Relaxed structures: P-4m2 CdZnTe2(100) [zincblende (110)] on Fd-3m La2Zr2O7(110)

3 cells of CdZnTe2(100) on 1 of La2Zr2O7(110), with [011] along [1-10]; the film is strained by −0.6% and −2.4% in the plane and +1.6% along its normal. The learned potential PET-MAD placed the film on the substrate, for up to three pairs of terminations. DFT then relaxed up to 6 Å on each side of the interface, with the rest of the substrate held and the rest of the film rigid, and the same atoms of each slab alone.

The strained slab of P-4m2 CdZnTe2(100) [zincblende (110)] alone (15 Cd, 30 Te and 15 Zn atoms), relaxed in r2SCAN+rVV10:
60
Lattice="7.6252 0 0 0 10.7837 0 0 0 34.56" pbc="T T F"
Te 1.198 3.209 6.938
Te 3.74 6.803 6.938
Te 6.281 10.398 6.938
Zn 0.83 0.771 7.775
Zn 3.371 4.366 7.775
Zn 5.914 7.961 7.775
Cd 5.048 0.478 9.304
Cd 7.59 4.073 9.304
Cd 2.507 7.667 9.304
Te 4.904 3.277 9.556
Te 7.446 6.872 9.556
Te 2.361 10.466 9.556
Te 1.25 3.163 11.67
Te 3.792 6.758 11.67
Te 6.334 10.352 11.67
Zn 1.169 0.526 11.762
Zn 3.711 4.12 11.761
Zn 6.252 7.715 11.761
Cd 5.012 0.499 13.96
Te 4.883 3.288 13.96
Cd 7.554 4.093 13.96
Te 7.425 6.882 13.96
Cd 2.47 7.688 13.96
Te 2.341 10.477 13.96
Zn 1.198 0.509 16.211
Te 1.284 3.142 16.211
Zn 3.74 4.103 16.211
Te 3.825 6.736 16.211
Zn 6.281 7.698 16.211
Te 6.367 10.331 16.211
Cd 5.012 0.499 18.463
Te 4.883 3.288 18.462
Cd 7.554 4.093 18.463
Te 7.425 6.882 18.462
Cd 2.47 7.688 18.463
Te 2.341 10.477 18.462
Zn 1.198 0.509 20.714
Te 1.284 3.142 20.714
Zn 3.74 4.103 20.714
Te 3.825 6.736 20.714
Zn 6.281 7.698 20.714
Te 6.367 10.331 20.714
Cd 5.012 0.499 22.966
Te 4.883 3.288 22.965
Cd 7.554 4.093 22.966
Te 7.425 6.882 22.965
Cd 2.47 7.688 22.966
Te 2.341 10.477 22.965
Te 1.308 3.128 25.192
Te 3.85 6.723 25.192
Te 6.392 10.317 25.192
Zn 1.242 0.48 25.269
Zn 3.784 4.074 25.269
Zn 6.326 7.669 25.269
Cd 4.634 0.776 26.895
Cd 7.176 4.371 26.895
Cd 2.092 7.965 26.895
Te 4.716 3.416 27.622
Te 7.257 7.011 27.622
Te 2.174 10.605 27.622

The interface (15 Cd, 20 La, 70 O, 30 Te, 15 Zn and 20 Zr atoms), relaxed in r2SCAN+rVV10:
170
Lattice="7.6252 0 0 0 10.7837 0 0 0 56" pbc="T T F"
O 1.7 8.136 7.087
O 5.925 8.134 7.092
La 3.809 9.623 7.315
Zr 0 9.255 7.412
O 1.493 0.008 7.639
O 6.132 0.007 7.638
O 3.814 0.68 8.96
La 1.927 6.744 9.092
La 5.697 6.744 9.087
O 3.81 8.34 9.126
O 0 2.134 9.181
O 3.813 5.228 9.17
O 0 5.549 9.239
O 0.003 8.571 9.245
Zr 1.81 1.202 9.256
Zr 5.815 1.199 9.255
O 2.254 2.711 10.632
O 5.368 2.712 10.628
O 1.597 10.747 10.778
O 6.027 10.748 10.779
Zr 3.811 4.118 10.938
La 7.624 4.053 10.933
La 3.812 9.314 11.168
Zr 0 9.361 11.159
O 2.242 5.39 11.442
O 5.381 5.387 11.447
O 1.597 8.108 11.42
O 6.028 8.105 11.416
O 3.813 0 12.978
La 1.906 1.348 12.978
La 5.719 1.348 12.978
O 0 2.696 12.978
O 3.813 3.158 12.978
O 0 5.854 12.978
Zr 1.906 6.74 12.978
Zr 5.719 6.74 12.978
O 3.813 7.626 12.978
O 0 10.322 12.978
O 2.233 5.392 14.557
O 5.392 5.392 14.557
O 1.579 8.088 14.557
O 6.046 8.088 14.557
La 0 4.044 14.884
Zr 3.813 4.044 14.884
Zr 0 9.436 14.884
La 3.813 9.436 14.884
O 1.579 0 15.211
O 6.046 0 15.211
O 2.233 2.696 15.211
O 5.392 2.696 15.211
O 3.813 0.462 16.79
Zr 1.906 1.348 16.79
Zr 5.719 1.348 16.79
O 0 2.234 16.79
O 3.813 4.93 16.79
O 0 5.392 16.79
La 1.906 6.74 16.79
La 5.719 6.74 16.79
O 3.813 8.088 16.79
O 0 8.55 16.79
O 1.579 0 18.37
O 6.046 0 18.37
O 2.233 2.696 18.37
O 5.392 2.696 18.37
La 0 4.044 18.697
Zr 3.813 4.044 18.697
Zr 0 9.436 18.697
La 3.813 9.436 18.697
O 2.233 5.392 19.023
O 5.392 5.392 19.023
O 1.579 8.088 19.023
O 6.046 8.088 19.023
O 3.813 0 20.603
La 1.906 1.348 20.603
La 5.719 1.348 20.603
O 0 2.696 20.603
O 3.813 3.158 20.603
O 0 5.854 20.603
Zr 1.906 6.74 20.603
Zr 5.719 6.74 20.603
O 3.813 7.626 20.603
O 0 10.322 20.603
O 2.265 5.398 22.147
O 1.596 8.136 22.136
O 6.04 8.106 22.15
O 5.395 5.393 22.161
La 3.832 9.284 22.421
Zr 7.616 9.38 22.45
Zr 3.826 4.11 22.632
La 7.623 4.067 22.618
O 5.957 10.765 22.748
O 5.393 2.703 22.863
O 1.589 10.759 22.947
O 2.214 2.721 22.972
Zr 5.761 1.22 24.296
O 0.064 5.512 24.337
O 0.013 8.507 24.307
Zr 1.779 1.31 24.394
O 3.841 5.156 24.414
O 7.564 2.152 24.483
La 1.985 6.712 24.504
La 5.745 6.684 24.48
O 3.918 8.316 24.486
O 3.775 0.918 24.823
O 6.106 10.513 25.593
Zr 0.028 9.214 26.148
O 1.479 0.165 26.191
O 1.808 8.284 26.325
La 3.72 9.69 26.33
O 6.359 7.738 26.575
Te 0.833 3.572 28.2
Cd 0.967 0.845 28.336
Te 3.566 6.82 28.521
Cd 6.187 7.566 28.762
Te 6.085 10.444 28.787
Cd 3.344 4.152 29.098
Te 2.479 10.405 30.527
Zn 0.011 4.051 30.669
Zn 2.529 7.743 30.707
Te 5.145 3.084 30.833
Te 0.102 6.687 30.824
Zn 4.953 0.448 30.978
Cd 1.259 0.463 32.927
Te 1.082 3.257 32.98
Cd 3.738 4.139 33.028
Te 3.601 6.929 32.999
Cd 6.283 7.645 32.997
Te 6.2 10.433 33.107
Zn 5.016 0.508 35.255
Te 5.102 3.142 35.255
Zn 7.557 4.103 35.255
Te 0.018 6.736 35.255
Zn 2.474 7.698 35.255
Te 2.56 10.331 35.255
Cd 1.205 0.498 37.507
Te 1.076 3.287 37.506
Cd 3.747 4.093 37.507
Te 3.618 6.882 37.506
Cd 6.288 7.688 37.507
Te 6.159 10.476 37.506
Zn 5.016 0.508 39.757
Te 5.102 3.142 39.757
Zn 7.557 4.103 39.757
Te 0.018 6.736 39.757
Zn 2.474 7.698 39.757
Te 2.56 10.331 39.757
Cd 1.205 0.498 42.009
Te 1.076 3.287 42.008
Cd 3.747 4.093 42.009
Te 3.618 6.882 42.008
Cd 6.288 7.688 42.009
Te 6.159 10.476 42.008
Zn 5.016 0.508 44.26
Te 5.102 3.142 44.26
Zn 7.557 4.103 44.26
Te 0.018 6.736 44.26
Zn 2.474 7.698 44.26
Te 2.56 10.331 44.26
Te 1.135 3.252 46.433
Te 3.677 6.846 46.433
Te 6.219 10.441 46.433
Cd 1.289 0.446 46.629
Cd 3.831 4.041 46.629
Cd 6.372 7.635 46.629
Zn 4.677 0.753 48.203
Zn 7.218 4.348 48.203
Zn 2.135 7.942 48.203
Te 5.036 3.197 49.02
Te 7.578 6.791 49.02
Te 2.494 10.386 49.02

The strained slab of P-4m2 CdZnTe2(100) [zincblende (110)] alone (15 Cd, 30 Te and 15 Zn atoms), relaxed in r2SCAN+rVV10:
60
Lattice="7.6252 0 0 0 10.7837 0 0 0 34.56" pbc="T T F"
Te 0.938 3.409 6.942
Te 3.478 7.003 6.942
Te 6.022 10.598 6.942
Cd 0.854 0.772 7.685
Cd 3.395 4.366 7.684
Cd 5.935 7.96 7.683
Zn 5.079 0.477 9.286
Zn 7.62 4.073 9.286
Zn 2.537 7.666 9.287
Te 5.149 3.122 9.392
Te 0.065 6.718 9.39
Te 2.606 10.312 9.391
Cd 1.241 0.486 11.642
Te 1.109 3.277 11.585
Cd 3.783 4.08 11.641
Te 3.65 6.871 11.586
Cd 6.325 7.675 11.641
Te 6.192 10.467 11.586
Zn 5.071 0.478 13.853
Te 5.157 3.111 13.854
Zn 7.613 4.072 13.853
Te 0.073 6.706 13.854
Zn 2.529 7.667 13.853
Te 2.615 10.3 13.854
Cd 1.26 0.468 16.105
Te 1.131 3.257 16.105
Cd 3.802 4.062 16.105
Te 3.673 6.851 16.105
Cd 6.344 7.657 16.105
Te 6.215 10.446 16.105
Zn 5.071 0.478 18.356
Te 5.157 3.111 18.356
Zn 7.613 4.072 18.356
Te 0.073 6.706 18.356
Zn 2.529 7.667 18.356
Te 2.615 10.3 18.356
Cd 1.26 0.468 20.608
Te 1.131 3.257 20.607
Cd 3.802 4.062 20.608
Te 3.673 6.851 20.607
Cd 6.344 7.657 20.608
Te 6.215 10.446 20.607
Zn 5.071 0.478 22.858
Te 5.157 3.111 22.859
Zn 7.613 4.072 22.858
Te 0.073 6.706 22.859
Zn 2.529 7.667 22.858
Te 2.615 10.3 22.859
Te 1.19 3.221 25.031
Te 3.732 6.816 25.031
Te 6.274 10.41 25.031
Cd 1.344 0.416 25.227
Cd 3.886 4.01 25.227
Cd 6.428 7.605 25.227
Zn 4.732 0.723 26.802
Zn 7.274 4.317 26.802
Zn 2.19 7.912 26.802
Te 5.091 3.166 27.618
Te 0.008 6.761 27.618
Te 2.55 10.355 27.618
